Relaxed structures from a DFT study of a vacancy of Se in free-standing monolayer WSe2 (2H) under 2% biaxial compression

They can include metastable forms and reference structures, such as a clean host or a free molecule. Learned potentials proposed many of the starting structures, and made any amorphous part.

A slab (Se71W36), relaxed in rev-vdW-DF2:
107
Lattice="19.4298 0 0 -9.7149 16.8267 0 0 0 19" pbc="T T F"
Se 0 1.869 7.647
Se 3.232 1.89 7.839
Se 16.197 1.89 7.839
Se -1.634 4.658 7.839
Se 1.635 4.658 7.839
Se -8.117 15.886 7.839
Se 8.117 15.886 7.839
Se 6.478 1.876 7.907
Se 9.715 1.875 7.928
Se 12.952 1.876 7.907
Se 4.867 4.679 7.903
Se 8.099 4.677 7.934
Se 11.331 4.677 7.934
Se 14.563 4.679 7.903
Se -3.245 7.476 7.907
Se 0 7.485 7.883
Se 3.245 7.476 7.907
Se 6.481 7.479 7.934
Se 9.715 7.478 7.943
Se 12.949 7.479 7.934
Se -4.863 10.279 7.928
Se -1.622 10.283 7.915
Se 1.622 10.283 7.915
Se 4.863 10.279 7.929
Se 8.097 10.278 7.934
Se 11.333 10.278 7.934
Se -6.482 13.082 7.907
Se -3.239 13.084 7.915
Se 0 13.087 7.917
Se 3.239 13.084 7.915
Se 6.482 13.082 7.908
Se 9.715 13.076 7.903
Se -4.852 15.888 7.884
Se -1.617 15.894 7.915
Se 1.617 15.894 7.915
Se 4.852 15.888 7.884
W 3.206 0.018 9.544
W 16.224 0.018 9.544
W 0 0.132 9.466
W -1.504 2.738 9.466
W 1.504 2.738 9.466
W 0 5.571 9.544
W 6.463 0.004 9.607
W 9.715 0.001 9.625
W 12.967 0.004 9.607
W 4.83 2.804 9.593
W 8.085 2.802 9.632
W 11.344 2.802 9.631
W 14.6 2.803 9.593
W -3.224 5.585 9.593
W 3.224 5.585 9.593
W 6.469 5.604 9.632
W 9.715 5.607 9.646
W 12.961 5.604 9.632
W -4.85 8.405 9.631
W -1.617 8.398 9.607
W 1.617 8.399 9.607
W 4.85 8.405 9.632
W 8.094 8.414 9.646
W 11.335 8.414 9.646
W -6.48 11.227 9.632
W -3.239 11.217 9.625
W 0 11.213 9.62
W 3.239 11.217 9.625
W 6.48 11.227 9.632
W 9.715 11.226 9.632
W -8.109 14.046 9.593
W -4.869 14.031 9.607
W -1.623 14.024 9.62
W 1.622 14.024 9.62
W 4.869 14.031 9.607
W 8.109 14.046 9.593
Se 3.107 1.873 11.236
Se 16.323 1.873 11.236
Se -1.557 4.558 11.236
Se 1.557 4.558 11.236
Se -8.165 16.003 11.236
Se 8.165 16.003 11.236
Se 6.434 1.867 11.317
Se 9.715 1.867 11.333
Se 12.995 1.867 11.317
Se 4.826 4.655 11.315
Se 8.085 4.667 11.343
Se 11.345 4.667 11.343
Se 14.604 4.655 11.315
Se -3.216 7.442 11.317
Se 0 7.421 11.288
Se 3.216 7.443 11.317
Se 6.465 7.472 11.343
Se 12.965 7.472 11.343
Se -4.856 10.283 11.333
Se -1.617 10.266 11.321
Se 1.617 10.266 11.321
Se 4.856 10.283 11.334
Se 8.095 10.296 11.343
Se 11.334 10.295 11.343
Se -6.496 13.124 11.317
Se -3.251 13.097 11.321
Se 0 13.087 11.324
Se 3.251 13.097 11.321
Se 6.496 13.124 11.317
Se 9.715 13.123 11.315
Se -4.907 15.92 11.288
Se -1.635 15.897 11.321
Se 1.634 15.897 11.321
Se 4.907 15.92 11.288
Se 9.715 7.478 11.353

A slab (Se71W36, charge -1, net moment 1 μB), relaxed in rev-vdW-DF2:
107
Lattice="19.4298 0 0 -9.7149 16.8267 0 0 0 19" pbc="T T F"
Se 0.017 1.858 7.646
Se 3.234 1.894 7.833
Se 1.64 4.692 7.81
Se -8.115 15.879 7.828
Se 8.09 15.863 7.807
Se 6.479 1.876 7.905
Se 9.718 1.876 7.935
Se 12.961 1.875 7.913
Se 16.215 1.89 7.858
Se -1.625 4.647 7.856
Se 4.87 4.682 7.898
Se 8.103 4.676 7.938
Se 11.339 4.674 7.944
Se 14.575 4.672 7.918
Se -3.239 7.47 7.912
Se -0.004 7.495 7.878
Se 3.247 7.485 7.902
Se 6.484 7.48 7.931
Se 9.72 7.475 7.947
Se 12.956 7.474 7.943
Se -4.861 10.276 7.934
Se -1.626 10.288 7.916
Se 1.619 10.289 7.912
Se 4.861 10.28 7.925
Se 8.098 10.275 7.931
Se 11.336 10.274 7.936
Se -6.48 13.081 7.904
Se -3.242 13.087 7.916
Se -0.005 13.091 7.918
Se 3.233 13.085 7.912
Se 6.475 13.076 7.901
Se 9.715 13.071 7.896
Se -4.861 15.894 7.887
Se -1.62 15.896 7.917
Se 1.612 15.896 7.916
Se 4.843 15.888 7.879
W 19.369 0.091 9.441
W 1.499 2.813 9.446
W 3.192 0.025 9.537
W -1.455 2.718 9.495
W 0.017 5.589 9.54
W 6.506 16.822 9.539
W 6.461 0.006 9.607
W 9.712 0 9.629
W 12.963 0 9.609
W 4.832 2.807 9.584
W 8.084 2.8 9.634
W 11.35 2.797 9.639
W 14.607 2.795 9.602
W -3.212 5.585 9.602
W 3.222 5.594 9.584
W 6.47 5.608 9.63
W 12.969 5.6 9.642
W -4.844 8.403 9.638
W -1.615 8.406 9.609
W 1.616 8.406 9.602
W 4.852 8.408 9.628
W 8.095 8.413 9.645
W 11.34 8.412 9.65
W -6.479 11.229 9.633
W -3.24 11.221 9.628
W -0.002 11.217 9.62
W 3.237 11.219 9.621
W 6.479 11.225 9.627
W 9.713 11.222 9.629
W -4.87 14.033 9.607
W -1.626 14.027 9.622
W 1.619 14.025 9.62
W 4.863 14.029 9.602
W 8.101 14.043 9.582
W 11.319 14.041 9.582
W 9.719 5.604 9.65
Se 3.087 1.897 11.214
Se 16.339 1.857 11.241
Se -1.534 4.559 11.245
Se -8.194 16.005 11.214
Se 8.147 15.985 11.247
Se 6.427 1.869 11.316
Se 9.714 1.867 11.336
Se 13 1.861 11.325
Se 1.561 4.586 11.25
Se 14.618 4.648 11.322
Se 4.823 4.657 11.306
Se 8.083 4.667 11.343
Se 11.349 4.664 11.348
Se -3.208 7.444 11.324
Se 0.004 7.431 11.287
Se 3.217 7.447 11.311
Se 6.464 7.473 11.341
Se 12.97 7.471 11.348
Se -4.856 10.286 11.335
Se -1.617 10.272 11.324
Se 1.616 10.27 11.318
Se 4.855 10.285 11.329
Se 8.094 10.296 11.34
Se 11.334 10.297 11.342
Se -6.501 13.13 11.315
Se -3.256 13.102 11.324
Se -0.003 13.089 11.324
Se 3.249 13.097 11.319
Se 6.494 13.122 11.31
Se 9.712 13.124 11.304
Se -4.921 15.928 11.281
Se -1.64 15.899 11.325
Se 1.63 15.896 11.325
Se 4.904 15.913 11.286
Se 9.716 7.478 11.354

A slab (Se71W36, charge -2), relaxed in rev-vdW-DF2:
107
Lattice="19.4298 0 0 -9.7149 16.8267 0 0 0 19" pbc="T T F"
Se 0.026 1.872 7.64
Se 3.265 1.894 7.808
Se 16.189 1.871 7.847
Se 1.653 4.706 7.793
Se 8.079 15.866 7.82
Se 6.489 1.876 7.898
Se 9.72 1.877 7.936
Se 12.957 1.87 7.914
Se -1.622 4.621 7.876
Se 4.884 4.69 7.884
Se 8.111 4.681 7.936
Se 11.344 4.674 7.948
Se 14.583 4.668 7.929
Se -3.234 7.467 7.914
Se -0.007 7.486 7.879
Se 3.251 7.49 7.898
Se 6.49 7.487 7.933
Se -4.863 10.278 7.943
Se -1.629 10.286 7.918
Se 1.616 10.285 7.914
Se 4.865 10.282 7.934
Se 8.101 10.284 7.943
Se -6.485 13.092 7.912
Se -3.245 13.082 7.919
Se -0.008 13.086 7.921
Se 3.229 13.08 7.916
Se 6.475 13.082 7.91
Se 9.714 13.086 7.918
Se -8.145 15.907 7.866
Se -4.863 15.889 7.885
Se -1.622 15.892 7.915
Se 1.606 15.891 7.917
Se 4.829 15.877 7.872
Se 9.725 7.481 7.955
Se 12.96 7.475 7.955
Se 11.336 10.284 7.952
W 1.556 2.808 9.408
W 3.213 0.051 9.534
W 19.287 0.147 9.477
W -1.5 2.614 9.504
W 0.042 5.579 9.534
W 6.47 16.808 9.547
W 6.462 0.005 9.604
W 9.707 -0.002 9.628
W 4.844 2.813 9.572
W 8.085 2.804 9.632
W 11.35 2.796 9.642
W 14.603 2.78 9.608
W -3.208 5.587 9.605
W 3.234 5.597 9.573
W 6.479 5.612 9.628
W 12.972 5.596 9.649
W -4.835 8.404 9.647
W -1.615 8.405 9.613
W 1.614 8.403 9.602
W 4.854 8.405 9.631
W -6.475 11.24 9.644
W -3.239 11.22 9.635
W -0.006 11.212 9.623
W 3.233 11.214 9.626
W 6.479 11.23 9.638
W 9.711 11.232 9.644
W -4.868 14.032 9.613
W -1.629 14.024 9.624
W 1.614 14.021 9.622
W 4.854 14.029 9.609
W -8.108 14.051 9.598
W 8.09 14.053 9.601
W 3.242 16.82 9.611
W 9.722 5.606 9.654
W 8.098 8.417 9.653
W 11.342 8.416 9.66
Se 3.104 1.908 11.212
Se -1.529 4.518 11.219
Se 1.58 4.568 11.234
Se -8.208 16.04 11.204
Se 16.304 1.825 11.276
Se 6.428 1.871 11.313
Se 9.711 1.866 11.335
Se 12.992 1.855 11.33
Se 14.627 4.642 11.323
Se 4.831 4.66 11.297
Se 8.085 4.668 11.345
Se -3.2 7.439 11.334
Se 0.007 7.415 11.285
Se 3.215 7.441 11.311
Se 6.466 7.473 11.345
Se -4.853 10.286 11.345
Se -1.617 10.269 11.333
Se 1.613 10.261 11.322
Se 4.853 10.281 11.333
Se -6.498 13.14 11.33
Se -3.254 13.101 11.333
Se -0.007 13.086 11.327
Se 3.241 13.091 11.322
Se 6.484 13.123 11.324
Se 9.712 13.139 11.318
Se -4.92 15.934 11.282
Se -1.645 15.9 11.324
Se 1.621 15.892 11.326
Se 4.883 15.904 11.301
Se 8.107 15.99 11.284
Se 11.351 4.661 11.353
Se 9.718 7.479 11.36
Se 12.974 7.47 11.354
Se 8.093 10.299 11.351
Se 11.336 10.303 11.352
